Relaxed structures from a DFT study of the etch step (*Si)GeH2F → *SiF + GeH2(g) (GeH2 leaving) on Si(111), with one H on each top Si atom

They can include metastable forms, forms that only their symmetry keeps from distorting, and reference structures, such as a clean host or a free molecule. Many lattices were held, and may come from another functional. Learned potentials proposed many of the starting structures, and made any amorphous part.

A slab (1 F, 1 Ge, 19 H and 54 Si atoms), relaxed in r2SCAN+rVV10 with the first 27 atoms held:
75
Lattice="11.531 0 0 -5.7655 9.9861 0 0 0 25" pbc="T T F"
H 1.922 1.11 6
H 5.765 1.11 6
H 9.609 1.11 6
H 0 4.438 6
H 3.844 4.438 6
H 7.687 4.438 6
H -1.922 7.767 6
H 1.922 7.767 6
H 5.766 7.767 6
Si 1.922 1.11 7.496
Si 5.765 1.11 7.496
Si 9.609 1.11 7.496
Si 0 4.438 7.496
Si 3.844 4.438 7.496
Si 7.687 4.438 7.496
Si -1.922 7.767 7.496
Si 1.922 7.767 7.496
Si 5.766 7.767 7.496
Si 0 0 8.28
Si 3.844 0 8.28
Si 7.687 0 8.28
Si -1.922 3.329 8.28
Si 1.922 3.329 8.28
Si 5.766 3.329 8.28
Si -3.844 6.657 8.28
Si 0 6.657 8.28
Si 3.844 6.657 8.28
Si 0 0.002 10.628
Si 7.687 0 10.628
Si -1.92 3.327 10.629
Si 1.92 3.328 10.63
Si 5.765 3.325 10.628
Si -3.843 6.657 10.624
Si -0.003 6.659 10.626
Si 3.841 6.658 10.628
Si -1.923 9.984 10.626
Si 0.001 2.219 11.423
Si 3.842 2.215 11.413
Si 7.689 2.219 11.415
Si -1.923 5.547 11.41
Si 1.917 5.549 11.411
Si 5.767 5.548 11.404
Si -3.845 8.875 11.41
Si 0 8.877 11.413
Si 3.845 8.877 11.414
Si 0.002 2.221 13.777
Si 3.84 2.21 13.764
Si 7.689 2.217 13.765
Si -1.919 5.549 13.757
Si 1.91 5.551 13.761
Si 5.776 5.555 13.752
Si -3.842 8.882 13.757
Si -0.002 8.876 13.762
Si 3.844 8.878 13.765
Si 1.92 1.106 14.541
Si 5.767 1.108 14.526
Si 9.61 1.109 14.531
Si -0.005 4.439 14.54
Si 3.848 4.444 14.485
Si 7.692 4.438 14.52
Si -1.925 7.766 14.521
Si 1.922 7.769 14.524
Si 5.769 7.771 14.521
H 1.927 1.074 16.032
H 5.768 1.102 16.021
H 9.603 1.104 16.026
H 7.686 4.445 16.016
H -0.023 4.46 16.031
H -1.925 7.765 16.016
H 1.919 7.771 16.019
H 5.772 7.761 16.017
Ge 3.791 4.406 16.859
F 2.311 3.519 17.224
H 4.901 3.601 17.542
H 3.607 5.759 17.553

A slab (1 F, 1 Ge, 19 H and 54 Si atoms), relaxed in r2SCAN+rVV10 with the first 27 atoms held:
75
Lattice="11.531 0 0 -5.7655 9.9861 0 0 0 25" pbc="T T F"
H 1.922 1.11 6
H 5.765 1.11 6
H 9.609 1.11 6
H 0 4.438 6
H 3.844 4.438 6
H 7.687 4.438 6
H -1.922 7.767 6
H 1.922 7.767 6
H 5.766 7.767 6
Si 1.922 1.11 7.496
Si 5.765 1.11 7.496
Si 9.609 1.11 7.496
Si 0 4.438 7.496
Si 3.844 4.438 7.496
Si 7.687 4.438 7.496
Si -1.922 7.767 7.496
Si 1.922 7.767 7.496
Si 5.766 7.767 7.496
Si 0 0 8.28
Si 3.844 0 8.28
Si 7.687 0 8.28
Si -1.922 3.329 8.28
Si 1.922 3.329 8.28
Si 5.766 3.329 8.28
Si -3.844 6.657 8.28
Si 0 6.657 8.28
Si 3.844 6.657 8.28
Si 0.001 0 10.626
Si 7.689 0 10.626
Si -1.92 3.33 10.627
Si 1.92 3.326 10.625
Si 5.771 3.335 10.631
Si -0.003 6.663 10.623
Si 3.852 6.656 10.632
Si 7.681 6.653 10.634
Si -1.92 9.979 10.623
Si 0 2.217 11.414
Si 3.847 2.216 11.392
Si 7.691 2.218 11.411
Si -1.921 5.55 11.409
Si 1.922 5.55 11.392
Si -3.843 8.875 11.409
Si 0.004 8.878 11.417
Si 3.845 8.877 11.412
Si 5.763 5.545 11.456
Si 3.846 2.19 13.737
Si 1.901 5.561 13.738
Si 0.002 2.218 13.764
Si 7.695 2.219 13.757
Si -1.918 5.55 13.755
Si 5.78 5.553 13.839
Si -3.841 8.876 13.755
Si 0.002 8.876 13.769
Si 3.849 8.879 13.759
Si 3.815 4.418 14.442
Si 1.921 1.105 14.523
Si 5.776 1.111 14.525
Si 9.612 1.108 14.525
Si -0.002 4.437 14.522
Si 7.716 4.425 14.546
Si -1.921 7.766 14.525
Si 1.93 7.771 14.526
Si 5.77 7.792 14.547
H 1.939 1.108 16.016
H 5.761 1.123 16.019
H 9.609 1.107 16.02
H 7.784 4.397 16.034
H 0.008 4.45 16.016
H -1.927 7.763 16.019
H 1.932 7.752 16.02
H 5.78 7.866 16.036
F 3.66 4.322 16.1
Ge 5.053 5.159 17.636
H 3.777 5.804 18.314
H 4.868 3.796 18.418
